Relaxed point defects in InGa3O3N2 (P63/mmc)

Each is one defect in a periodic cell, named by the atoms that it adds and removes. Nearby atoms may have rearranged, and its site needn't be the most stable one. Unless it was free, the lattice is the bulk crystal's, which may come from another functional.

One Ga vacancy (Ga41In14N28O42, charge -2, atomic moments summing to 0.7 μB), loosely relaxed in r2SCAN:
125
Lattice="-6.5707 -5.6904 0 -8.2133 2.8452 0 -1.6427 2.8452 -22.2127" pbc="T T T"
In -8.211 -2.847 -21.778
O -11.481 -0.943 -21.139
O -8.211 -0.77 -21.139
O -3.437 1.811 -21.139
O -13.143 1.883 -21.139
O -9.869 1.905 -21.139
O -6.567 1.894 -21.144
O -8.06 4.651 -21.136
N -8.212 -2.843 -19.341
Ga -11.496 -0.943 -19.153
Ga -13.134 1.901 -19.154
Ga -9.853 1.898 -19.153
Ga -6.567 1.896 -19.157
Ga -8.208 -0.952 -19.12
Ga -3.275 1.907 -19.11
Ga -8.219 4.75 -19.097
N -13.138 0.005 -18.717
N -9.854 -0.002 -18.714
N -6.565 -0.003 -18.716
N -11.494 2.847 -18.715
N -8.213 2.84 -18.722
N -4.927 2.849 -18.717
Ga -13.175 -0.016 -16.663
Ga -9.824 -0.017 -16.663
Ga -6.593 -0.017 -16.665
Ga -4.899 2.837 -16.666
Ga -11.496 2.884 -16.663
Ga -8.217 2.879 -16.667
O -14.768 -0.96 -16.585
O -4.926 -0.953 -16.644
O -11.493 -0.942 -16.643
O -9.86 1.902 -16.644
O -6.57 1.898 -16.647
O -3.307 1.891 -16.557
O -8.208 -0.922 -16.541
N -13.126 0.012 -14.574
N -9.878 0.013 -14.569
N -6.536 0.014 -14.57
N -3.283 -0.023 -14.572
N -8.216 2.818 -14.576
N -4.954 2.868 -14.573
N -8.211 -2.847 -14.31
Ga -14.746 -0.971 -14.294
Ga -8.206 -0.906 -14.326
Ga -3.322 1.883 -14.318
Ga -11.498 -0.938 -14.169
Ga -4.919 -0.948 -14.166
Ga -9.858 1.898 -14.167
Ga -6.569 1.9 -14.173
O -14.771 -0.958 -12.203
O -4.924 -0.951 -12.173
O -11.499 -0.946 -12.174
O -8.212 -0.939 -12.211
O -9.852 1.9 -12.171
O -6.574 1.899 -12.175
O -3.296 1.891 -12.21
In -8.214 -2.846 -11.182
In -13.147 -0.006 -11.128
In -9.845 -0.005 -11.137
In -6.582 -0.006 -11.139
In -3.283 0.01 -11.133
In -4.92 2.838 -11.137
In -8.212 2.854 -11.115
O -13.13 -1.899 -10.021
O -9.849 -1.903 -10.035
O -6.579 -1.903 -10.035
O -11.497 0.948 -10.032
O -8.214 0.947 -10.022
O -4.934 0.942 -10.029
O -1.646 0.961 -10.027
Ga -13.142 -1.903 -8.058
Ga -9.856 -1.903 -8.086
Ga -6.576 -1.899 -8.084
Ga -11.505 0.945 -8.08
Ga -8.219 0.944 -8.06
Ga -4.931 0.941 -8.076
Ga -1.643 0.947 -8.065
N -11.491 -2.851 -7.612
N -8.214 -2.838 -7.608
N -13.146 0.005 -7.613
N -9.866 -0.007 -7.612
N -6.568 -0.004 -7.611
N -3.288 -0.004 -7.612
N -8.215 2.844 -7.621
Ga -8.214 -2.854 -5.551
Ga -4.932 -2.854 -5.551
Ga -11.504 -2.844 -5.55
O -13.145 -1.902 -5.601
Ga -9.852 -0.001 -5.551
Ga -3.279 -0.002 -5.551
O -8.216 0.949 -5.6
O -1.639 0.945 -5.593
O -9.857 -1.899 -5.53
O -6.573 -1.898 -5.535
Ga -6.576 0.002 -5.55
O -11.5 0.943 -5.54
O -4.926 0.947 -5.543
Ga -8.214 2.842 -5.541
N -8.217 -2.865 -3.494
N -4.935 -2.865 -3.501
N -11.517 -2.838 -3.495
N -9.841 0.008 -3.496
N -6.582 0.011 -3.501
N -3.271 0 -3.501
N -8.215 2.841 -3.507
Ga -9.861 -1.899 -3.06
Ga -6.578 -1.898 -3.057
Ga -3.292 -1.908 -3.056
Ga -4.925 0.944 -3.055
Ga -8.2 -4.758 -2.974
Ga -13.164 -1.912 -2.971
Ga -8.214 0.962 -2.971
O -9.858 -1.899 -1.106
O -6.576 -1.87 -1.121
O -3.306 -1.916 -1.122
O -4.901 0.938 -1.121
O -8.172 -4.765 -1.032
O -13.179 -1.924 -1.029
O -8.215 0.99 -1.029
In -11.489 -2.852 -0.01
In -8.213 -2.836 -0.019
In -4.923 -2.841 -0.018
In -9.864 -0.006 -0.015
In -6.566 -0.008 -0.011
In -3.291 0.001 -0.016

One In vacancy (Ga42In13N28O42, charge -3), loosely relaxed in r2SCAN:
125
Lattice="-6.5707 -5.6904 0 -8.2133 2.8452 0 -1.6427 2.8452 -22.2127" pbc="T T T"
O -11.51 -0.928 -21.096
O -8.211 -0.733 -21.057
O -3.473 1.793 -21.055
O -13.119 1.899 -21.096
O -9.866 1.878 -21.097
O -6.57 1.898 -21.146
O -8.027 4.634 -21.057
Ga -11.506 -0.94 -19.184
Ga -8.21 -0.945 -19.225
Ga -13.131 1.904 -19.183
Ga -9.853 1.888 -19.184
Ga -6.569 1.901 -19.226
Ga -3.289 1.896 -19.223
Ga -8.211 4.742 -19.224
N -8.215 -2.847 -18.68
N -13.143 0.008 -18.652
N -9.862 -0.007 -18.654
N -6.56 0.007 -18.667
N -11.49 2.838 -18.652
N -8.214 2.833 -18.666
N -4.939 2.851 -18.666
Ga -8.216 -2.846 -16.677
Ga -13.145 0.002 -16.653
Ga -9.857 -0.004 -16.655
Ga -6.571 0.002 -16.662
Ga -11.496 2.845 -16.653
Ga -8.212 2.844 -16.661
Ga -4.932 2.844 -16.661
O -14.787 -0.952 -16.56
O -11.503 -0.95 -16.551
O -8.211 -0.948 -16.561
O -4.929 -0.945 -16.551
O -6.571 1.897 -16.551
O -3.29 1.898 -16.564
O -9.853 1.894 -16.55
N -8.215 -2.847 -14.573
N -13.142 0 -14.563
N -9.856 -0.003 -14.564
N -6.572 -0.001 -14.564
N -3.284 -0.001 -14.564
N -8.213 2.845 -14.563
N -4.928 2.843 -14.564
Ga -14.785 -0.945 -14.167
Ga -11.498 -0.949 -14.165
Ga -8.211 -0.95 -14.167
Ga -4.927 -0.945 -14.164
Ga -9.853 1.897 -14.165
Ga -6.57 1.897 -14.167
Ga -3.283 1.899 -14.165
O -14.785 -0.945 -12.178
O -11.499 -0.948 -12.177
O -8.214 -0.949 -12.178
O -4.927 -0.946 -12.177
O -9.856 1.897 -12.177
O -6.57 1.898 -12.178
O -3.284 1.898 -12.178
In -11.498 -2.844 -11.106
In -8.214 -2.845 -11.104
In -13.141 0.002 -11.107
In -9.856 0 -11.106
In -6.571 0.001 -11.107
In -3.285 0.001 -11.104
In -8.214 2.847 -11.11
O -13.143 -1.896 -10.036
O -9.856 -1.896 -10.035
O -6.571 -1.894 -10.036
O -11.499 0.948 -10.035
O -4.928 0.95 -10.036
O -1.641 0.948 -10.034
O -8.213 0.951 -10.036
Ga -13.143 -1.897 -8.048
Ga -9.857 -1.895 -8.046
Ga -6.574 -1.895 -8.048
Ga -11.499 0.947 -8.048
Ga -1.641 0.948 -8.046
Ga -8.215 0.953 -8.048
Ga -4.928 0.951 -8.048
N -11.499 -2.841 -7.65
N -8.213 -2.843 -7.65
N -13.143 0.002 -7.651
N -3.284 0.002 -7.652
N -9.853 0.004 -7.649
N -6.572 0.005 -7.65
N -8.211 2.849 -7.64
O -9.855 -1.894 -5.663
O -6.574 -1.891 -5.664
O -11.498 0.947 -5.664
O -4.923 0.952 -5.664
O -1.64 0.955 -5.652
Ga -11.495 -2.842 -5.552
Ga -8.214 -2.841 -5.552
Ga -4.931 -2.842 -5.561
O -13.136 -1.895 -5.648
Ga -9.855 0 -5.552
Ga -6.57 0.007 -5.559
Ga -3.281 0.001 -5.56
O -8.216 0.951 -5.648
Ga -8.21 2.849 -5.537
N -4.936 -2.835 -3.561
N -6.563 0.01 -3.56
N -3.283 -0.005 -3.561
N -11.487 -2.848 -3.548
N -8.212 -2.83 -3.547
N -9.868 -0.007 -3.547
N -8.212 2.85 -3.533
Ga -8.215 -4.739 -2.989
Ga -13.138 -1.894 -2.993
Ga -9.857 -1.899 -2.987
Ga -6.573 -1.885 -3.03
Ga -3.295 -1.901 -3.031
Ga -8.217 0.947 -2.992
Ga -4.92 0.943 -3.03
O -8.399 -4.631 -1.156
O -12.952 -1.79 -1.159
O -8.215 0.736 -1.158
O -9.856 -1.895 -1.068
O -6.56 -1.875 -1.118
O -3.308 -1.896 -1.118
O -4.916 0.931 -1.118
In -8.177 -2.9 -0.002
In -4.958 -2.903 -0.002
In -11.564 -2.846 -0.003
In -3.219 0.004 -0.001
In -9.825 0.061 -0.003
In -6.606 0.058 -0.002

One In vacancy (Ga42In13N28O42, charge -2, atomic moments summing to 0.8 μB), loosely relaxed in r2SCAN:
125
Lattice="-6.5707 -5.6904 0 -8.2133 2.8452 0 -1.6427 2.8452 -22.2127" pbc="T T T"
O -11.513 -0.93 -21.098
O -8.211 -0.742 -21.059
O -3.463 1.801 -21.058
O -13.118 1.902 -21.099
O -9.866 1.877 -21.096
O -6.568 1.9 -21.148
O -8.034 4.639 -21.055
Ga -11.508 -0.945 -19.187
Ga -8.212 -0.948 -19.226
Ga -13.135 1.901 -19.187
Ga -9.855 1.882 -19.184
Ga -6.572 1.895 -19.231
Ga -3.288 1.89 -19.224
Ga -8.214 4.732 -19.221
N -8.216 -2.847 -18.68
N -13.145 0.009 -18.658
N -9.866 -0.008 -18.658
N -6.562 0.007 -18.672
N -11.491 2.839 -18.658
N -8.214 2.83 -18.669
N -4.94 2.85 -18.672
Ga -8.213 -2.842 -16.661
Ga -6.568 0.005 -16.654
Ga -8.21 2.845 -16.653
Ga -4.928 2.846 -16.652
O -14.784 -0.95 -16.585
O -11.502 -0.949 -16.574
O -8.209 -0.945 -16.585
O -4.925 -0.942 -16.575
Ga -13.143 0.005 -16.645
Ga -9.856 -0.002 -16.646
O -9.85 1.895 -16.572
O -6.568 1.901 -16.574
O -3.286 1.901 -16.585
Ga -11.491 2.848 -16.645
N -8.212 -2.845 -14.577
N -13.141 0.001 -14.569
N -9.855 -0.002 -14.57
N -6.571 0 -14.572
N -3.283 0 -14.569
N -8.212 2.846 -14.569
N -4.926 2.844 -14.569
Ga -14.783 -0.945 -14.16
Ga -11.497 -0.948 -14.158
Ga -8.21 -0.947 -14.16
Ga -4.926 -0.944 -14.158
Ga -9.852 1.898 -14.158
Ga -6.568 1.899 -14.161
Ga -3.281 1.9 -14.159
O -14.785 -0.945 -12.179
O -11.499 -0.947 -12.178
O -8.213 -0.948 -12.18
O -4.927 -0.946 -12.178
O -9.856 1.897 -12.178
O -6.57 1.898 -12.18
O -3.284 1.898 -12.179
In -8.213 -2.845 -11.105
In -13.142 0.001 -11.108
In -9.856 0.001 -11.107
In -6.571 0.002 -11.108
In -3.284 0.001 -11.106
In -8.213 2.847 -11.11
In -4.928 2.846 -11.107
O -13.143 -1.896 -10.034
O -9.856 -1.896 -10.034
O -6.571 -1.895 -10.035
O -11.499 0.948 -10.035
O -4.928 0.949 -10.035
O -1.641 0.948 -10.034
O -8.213 0.95 -10.034
Ga -13.145 -1.898 -8.055
Ga -9.859 -1.897 -8.052
Ga -6.575 -1.896 -8.055
Ga -11.5 0.946 -8.055
Ga -8.217 0.95 -8.054
Ga -4.93 0.95 -8.055
Ga -1.643 0.947 -8.054
N -11.501 -2.842 -7.645
N -8.214 -2.844 -7.645
N -13.144 0.002 -7.645
N -9.855 0.002 -7.642
N -6.572 0.004 -7.644
N -3.285 0.001 -7.645
N -8.213 2.847 -7.636
Ga -11.499 -2.844 -5.561
Ga -8.216 -2.842 -5.561
Ga -4.935 -2.845 -5.569
O -13.14 -1.898 -5.628
O -9.858 -1.898 -5.64
O -6.576 -1.892 -5.641
Ga -9.858 -0.002 -5.559
Ga -6.571 0.005 -5.567
Ga -3.283 -0.002 -5.568
O -11.502 0.945 -5.639
O -8.217 0.948 -5.627
O -4.924 0.951 -5.641
O -1.642 0.953 -5.628
Ga -8.214 2.845 -5.552
N -4.935 -2.836 -3.556
N -6.56 0.011 -3.555
N -3.282 -0.007 -3.555
N -11.486 -2.847 -3.542
N -8.212 -2.827 -3.544
N -9.865 -0.005 -3.542
N -8.211 2.85 -3.534
Ga -8.212 -4.729 -2.993
Ga -13.138 -1.888 -2.991
Ga -9.854 -1.892 -2.983
Ga -6.571 -1.879 -3.029
Ga -3.292 -1.899 -3.027
Ga -4.918 0.948 -3.027
Ga -8.214 0.951 -2.989
O -8.392 -4.636 -1.159
O -12.962 -1.798 -1.157
O -8.215 0.745 -1.156
O -9.858 -1.897 -1.066
O -6.56 -1.875 -1.117
O -3.307 -1.9 -1.114
O -4.914 0.932 -1.116
In -8.176 -2.901 0
In -4.96 -2.902 0.001
In -11.563 -2.846 0.001
In -3.22 0.004 -0.003
In -9.822 0.059 -0.002
In -6.609 0.058 -0.001

One interstitial O atom (Ga42In14N28O43, charge -2), loosely relaxed in r2SCAN:
127
Lattice="-6.5707 -5.6904 0 -8.2133 2.8452 0 -1.6427 2.8452 -22.2127" pbc="T T T"
In -4.928 2.847 -22.178
In -8.129 -2.78 -21.994
In -6.556 -0.1 -21.993
In -13.237 0.043 -21.989
O -8.525 -0.754 -21.157
O -9.856 1.9 -21.182
O -12.821 2.079 -21.154
O -8.217 4.376 -21.155
O -11.559 -0.95 -21.101
O -6.54 1.847 -21.104
O -3.256 1.956 -21.104
O -14.787 0.946 -20.526
Ga -8.139 -0.984 -19.265
Ga -14.782 -0.858 -19.266
Ga -13.206 1.852 -19.261
Ga -9.853 1.901 -19.225
Ga -11.451 -0.946 -19.138
Ga -6.595 1.932 -19.142
Ga -3.297 1.861 -19.142
N -9.813 0.002 -18.679
N -11.516 2.809 -18.679
N -4.927 2.84 -18.681
N -8.235 2.879 -18.681
N -8.256 -2.867 -18.645
N -13.095 -0.031 -18.644
N -6.566 0.047 -18.645
Ga -8.227 -2.852 -16.651
Ga -13.131 -0.009 -16.65
Ga -9.832 0.002 -16.671
Ga -6.569 0.013 -16.651
Ga -11.509 2.822 -16.67
Ga -8.229 2.863 -16.672
O -11.471 -0.957 -16.575
O -6.581 1.923 -16.569
O -3.305 1.875 -16.571
Ga -4.929 2.842 -16.639
O -8.201 -0.954 -16.534
O -4.94 -0.958 -16.536
O -14.787 -0.936 -16.536
O -9.857 1.895 -16.54
N -8.227 -2.856 -14.555
N -13.134 -0.008 -14.557
N -9.857 -0.003 -14.555
N -6.572 0.008 -14.555
N -3.286 -0.007 -14.556
N -8.215 2.843 -14.556
N -4.928 2.843 -14.553
Ga -8.213 -0.951 -14.18
Ga -14.784 -0.95 -14.178
Ga -11.492 -0.949 -14.156
Ga -4.927 -0.948 -14.176
Ga -9.855 1.896 -14.172
Ga -6.574 1.903 -14.157
Ga -3.291 1.885 -14.155
O -11.499 -0.958 -12.161
O -8.214 -0.953 -12.174
O -4.927 -0.954 -12.169
O -14.784 -0.949 -12.17
O -9.857 1.896 -12.163
O -6.571 1.901 -12.162
O -3.296 1.89 -12.16
In -8.216 -2.85 -11.126
In -13.143 -0.004 -11.115
In -9.856 -0.003 -11.125
In -6.572 -0.005 -11.128
In -3.288 -0.007 -11.108
In -8.217 2.846 -11.113
In -4.931 2.841 -11.095
O -13.147 -1.897 -10.011
O -9.851 -1.897 -10.018
O -6.577 -1.898 -10.023
O -11.497 0.939 -10.017
O -8.213 0.942 -10.022
O -4.937 0.938 -10.016
O -1.645 0.95 -10.016
Ga -9.854 -1.898 -8.061
Ga -6.577 -1.896 -8.068
Ga -11.502 0.946 -8.053
Ga -8.217 0.943 -8.067
Ga -1.646 0.944 -8.051
Ga -13.144 -1.898 -8.04
Ga -4.932 0.943 -8.048
N -11.49 -2.845 -7.62
N -8.213 -2.841 -7.61
N -13.15 0.01 -7.617
N -9.853 -0.001 -7.612
N -6.58 -0.003 -7.611
N -3.286 -0.001 -7.622
N -8.217 2.836 -7.617
Ga -11.505 -2.845 -5.551
Ga -4.925 -2.848 -5.551
O -13.141 -1.895 -5.639
O -9.857 -1.892 -5.554
O -4.927 0.946 -5.61
O -11.496 0.95 -5.6
O -1.645 0.951 -5.599
Ga -8.212 2.853 -5.55
Ga -8.217 -2.847 -5.545
O -6.574 -1.898 -5.541
Ga -9.856 0.005 -5.546
Ga -6.567 0 -5.546
Ga -3.284 0 -5.547
O -8.21 0.949 -5.542
N -8.222 -2.851 -3.494
N -4.914 -2.857 -3.528
N -11.521 -2.841 -3.528
N -9.862 0.012 -3.496
N -6.557 0.005 -3.495
N -3.289 0.006 -3.516
N -8.208 2.869 -3.526
Ga -6.557 -1.912 -3.053
Ga -8.208 0.971 -3.055
Ga -8.213 -4.756 -3.004
Ga -13.145 -1.893 -2.983
Ga -9.881 -1.901 -3.048
Ga -3.302 -1.89 -3.007
Ga -4.92 0.965 -3.003
O -8.211 -4.781 -1.082
O -6.537 -1.961 -1.126
O -13.141 -1.894 -1.059
O -9.935 -1.892 -1.123
O -3.324 -1.875 -1.084
O -8.174 1.016 -1.126
O -4.891 0.977 -1.082
In -8.334 -2.814 -0.104
In -6.534 -0.113 -0.107
In -9.773 0.093 -0.105

One interstitial O atom (Ga42In14N28O43, charge -1, atomic moments summing to 0.9 μB), loosely relaxed in r2SCAN:
127
Lattice="-6.5707 -5.6904 0 -8.2133 2.8452 0 -1.6427 2.8452 -22.2127" pbc="T T T"
In -4.927 2.877 -22.191
In -8.174 -2.764 -22.066
In -6.558 -0.016 -22.094
In -13.185 0.06 -22.069
O -8.436 -0.75 -21.164
O -9.853 1.935 -21.175
O -12.91 2.077 -21.165
O -11.533 -0.921 -21.108
O -6.558 1.899 -21.12
O -3.262 1.962 -21.108
O -8.208 4.502 -21.13
O -14.793 0.865 -20.46
Ga -8.197 -1.001 -19.229
Ga -13.156 1.836 -19.228
Ga -9.854 1.887 -19.212
Ga -6.59 1.91 -19.157
Ga -8.218 4.776 -19.17
Ga -11.466 -0.965 -19.139
Ga -3.303 1.848 -19.144
N -9.834 -0.01 -18.687
N -6.57 -0.003 -18.716
N -11.506 2.8 -18.686
N -8.231 2.843 -18.683
N -4.931 2.821 -18.694
N -8.269 -2.886 -18.639
N -13.096 -0.047 -18.64
Ga -9.838 -0.014 -16.659
Ga -11.509 2.811 -16.659
Ga -8.226 2.834 -16.657
Ga -8.232 -2.871 -16.633
O -14.786 -0.958 -16.583
O -11.471 -0.98 -16.592
O -8.201 -0.969 -16.586
O -4.944 -0.971 -16.589
Ga -13.127 -0.028 -16.633
Ga -6.572 -0.022 -16.646
O -9.861 1.879 -16.568
O -6.581 1.872 -16.637
O -3.31 1.858 -16.584
Ga -4.935 2.819 -16.64
N -8.224 -2.871 -14.567
N -13.136 -0.02 -14.569
N -9.853 -0.021 -14.567
N -6.572 -0.012 -14.567
N -3.289 -0.025 -14.567
N -8.21 2.827 -14.575
N -4.939 2.825 -14.568
Ga -14.782 -0.965 -14.161
Ga -8.212 -0.966 -14.161
Ga -4.928 -0.963 -14.155
Ga -9.855 1.881 -14.162
Ga -3.296 1.871 -14.151
Ga -11.493 -0.965 -14.149
Ga -6.576 1.883 -14.139
O -14.784 -0.958 -12.173
O -11.5 -0.963 -12.168
O -8.213 -0.959 -12.176
O -4.929 -0.961 -12.169
O -9.855 1.891 -12.17
O -6.573 1.891 -12.163
O -3.295 1.886 -12.168
In -8.216 -2.855 -11.115
In -13.142 -0.01 -11.103
In -9.856 -0.008 -11.115
In -6.572 -0.011 -11.11
In -3.287 -0.011 -11.102
In -8.217 2.84 -11.099
In -4.931 2.837 -11.089
O -13.145 -1.901 -10.01
O -9.851 -1.901 -10.018
O -6.576 -1.905 -10.02
O -11.496 0.937 -10.017
O -8.215 0.937 -10.02
O -4.934 0.937 -10.015
O -1.646 0.946 -10.016
Ga -9.854 -1.895 -8.059
Ga -6.575 -1.893 -8.062
Ga -11.5 0.949 -8.051
Ga -8.217 0.947 -8.062
Ga -13.144 -1.894 -8.037
Ga -4.93 0.948 -8.048
Ga -1.646 0.948 -8.049
N -11.49 -2.841 -7.614
N -8.212 -2.838 -7.604
N -13.147 0.013 -7.611
N -9.853 0.001 -7.606
N -6.577 0.002 -7.606
N -3.286 0.002 -7.614
N -8.217 2.841 -7.612
Ga -11.504 -2.836 -5.55
O -13.141 -1.886 -5.617
O -11.495 0.959 -5.574
O -4.927 0.956 -5.584
O -1.643 0.958 -5.578
Ga -8.216 -2.839 -5.547
Ga -4.924 -2.838 -5.55
O -9.857 -1.884 -5.532
O -6.572 -1.888 -5.528
Ga -9.855 0.013 -5.546
Ga -6.567 0.009 -5.547
Ga -3.284 0.009 -5.548
O -8.21 0.958 -5.53
Ga -8.211 2.86 -5.55
N -11.519 -2.827 -3.512
N -8.218 -2.836 -3.487
N -4.916 -2.845 -3.512
N -9.857 0.023 -3.484
N -6.56 0.017 -3.486
N -3.287 0.02 -3.505
N -8.205 2.878 -3.512
Ga -9.874 -1.888 -3.057
Ga -6.56 -1.896 -3.062
Ga -8.207 0.98 -3.057
Ga -8.211 -4.738 -3.024
Ga -13.144 -1.882 -2.994
Ga -3.297 -1.877 -3.029
Ga -4.922 0.975 -3.022
O -8.212 -4.746 -1.082
O -9.909 -1.868 -1.111
O -6.542 -1.909 -1.121
O -3.312 -1.847 -1.089
O -8.176 1.035 -1.105
O -4.905 1.003 -1.077
O -13.139 -1.872 -1.04
In -8.295 -2.791 -0.094
In -6.546 -0.051 -0.095
In -9.793 0.099 -0.092

One interstitial N atom (Ga42In14N29O42, charge +1), loosely relaxed in r2SCAN:
127
Lattice="-6.5707 -5.6904 0 -8.2133 2.8452 0 -1.6427 2.8452 -22.2127" pbc="T T T"
In -8.213 -2.838 -22.201
O -11.477 -0.945 -21.159
O -8.219 -0.867 -21.174
O -6.558 1.906 -21.159
O -3.354 1.883 -21.18
O -8.156 4.714 -21.155
O -13.161 1.886 -21.15
O -9.865 1.925 -21.14
Ga -11.429 -0.924 -19.215
Ga -8.214 -0.592 -19.236
Ga -3.574 1.741 -19.241
Ga -13.194 1.816 -19.2
Ga -6.546 1.914 -19.211
Ga -9.894 1.981 -19.184
Ga -7.985 4.595 -19.213
N -7.72 -2.4 -19.084
N -1.752 2.2 -19.093
N -13.047 -0.044 -18.699
N -9.879 0.093 -18.702
N -6.501 0.076 -18.701
N -11.591 2.772 -18.702
N -8.173 2.757 -18.697
N -4.965 2.894 -18.7
O -8.212 -1.057 -16.79
O -14.876 -0.889 -16.818
O -3.173 1.961 -16.794
Ga -13.145 -0.008 -16.659
Ga -6.577 -0.005 -16.655
Ga -11.504 2.864 -16.659
Ga -8.21 2.864 -16.653
O -4.938 -0.956 -16.584
O -11.476 -0.942 -16.581
Ga -9.837 0.004 -16.65
O -9.856 1.917 -16.62
O -6.551 1.91 -16.559
Ga -4.891 2.855 -16.642
Ga -8.199 -2.842 -16.269
N -13.154 -0.018 -14.604
N -9.815 0.011 -14.599
N -6.6 -0.007 -14.598
N -3.286 0.035 -14.602
N -4.88 2.836 -14.593
N -8.207 2.894 -14.602
N -8.203 -2.837 -14.391
Ga -11.476 -0.94 -14.167
Ga -4.932 -0.944 -14.17
Ga -9.847 1.925 -14.155
Ga -6.559 1.911 -14.177
Ga -14.739 -0.952 -14.019
Ga -8.206 -0.898 -14.02
Ga -3.303 1.885 -14.019
O -11.485 -0.936 -12.195
O -4.92 -0.941 -12.196
O -9.848 1.911 -12.189
O -6.565 1.909 -12.196
O -14.77 -0.944 -12.117
O -8.207 -0.934 -12.117
O -3.279 1.901 -12.116
In -11.502 -2.829 -11.08
In -13.122 0.013 -11.077
In -9.856 0.016 -11.074
In -6.55 0.017 -11.079
In -3.281 -0.002 -11.074
In -8.204 2.841 -11.067
In -8.204 -2.837 -11.019
O -13.128 -1.889 -10.014
O -9.863 -1.881 -10.011
O -6.547 -1.88 -10.012
O -1.638 0.94 -10.008
O -11.491 0.956 -10.016
O -8.204 0.956 -10.013
O -4.924 0.957 -10.016
Ga -4.927 0.953 -8.05
Ga -13.136 -1.893 -8.045
Ga -9.857 -1.89 -8.045
Ga -6.563 -1.891 -8.045
Ga -1.641 0.946 -8.04
Ga -11.496 0.951 -8.045
Ga -8.209 0.954 -8.042
N -11.493 -2.842 -7.608
N -8.21 -2.838 -7.622
N -13.134 0.006 -7.61
N -9.852 0.008 -7.61
N -6.564 0.006 -7.609
N -3.287 0.003 -7.609
N -8.207 2.854 -7.614
Ga -11.498 -2.84 -5.559
Ga -8.21 -2.845 -5.561
Ga -4.927 -2.843 -5.559
O -13.139 -1.892 -5.561
O -9.851 -1.893 -5.55
O -6.57 -1.893 -5.555
Ga -9.848 0.006 -5.559
Ga -6.57 0.007 -5.559
Ga -3.28 0.004 -5.559
O -8.21 0.955 -5.568
O -1.637 0.952 -5.569
Ga -8.208 2.848 -5.559
O -11.495 0.951 -5.541
O -4.923 0.952 -5.534
N -11.502 -2.835 -3.502
N -8.213 -2.845 -3.502
N -4.932 -2.845 -3.502
N -9.848 0.005 -3.503
N -6.576 0.007 -3.504
N -3.279 0.005 -3.5
N -8.213 2.85 -3.507
Ga -8.209 -4.742 -3.066
Ga -13.148 -1.897 -3.065
Ga -9.857 -1.894 -3.086
Ga -6.574 -1.893 -3.084
Ga -3.287 -1.899 -3.095
Ga -8.214 0.957 -3.062
Ga -4.929 0.952 -3.095
O -8.193 -4.737 -1.092
O -13.157 -1.905 -1.087
O -9.859 -1.889 -1.105
O -6.575 -1.874 -1.111
O -3.292 -1.904 -1.121
O -8.218 0.971 -1.085
O -4.926 0.955 -1.118
In -11.493 -2.845 -0.057
In -8.217 -2.822 -0.065
In -4.925 -2.834 -0.072
In -9.866 -0.001 -0.055
In -6.57 0.003 -0.054
In -3.293 0.011 -0.091
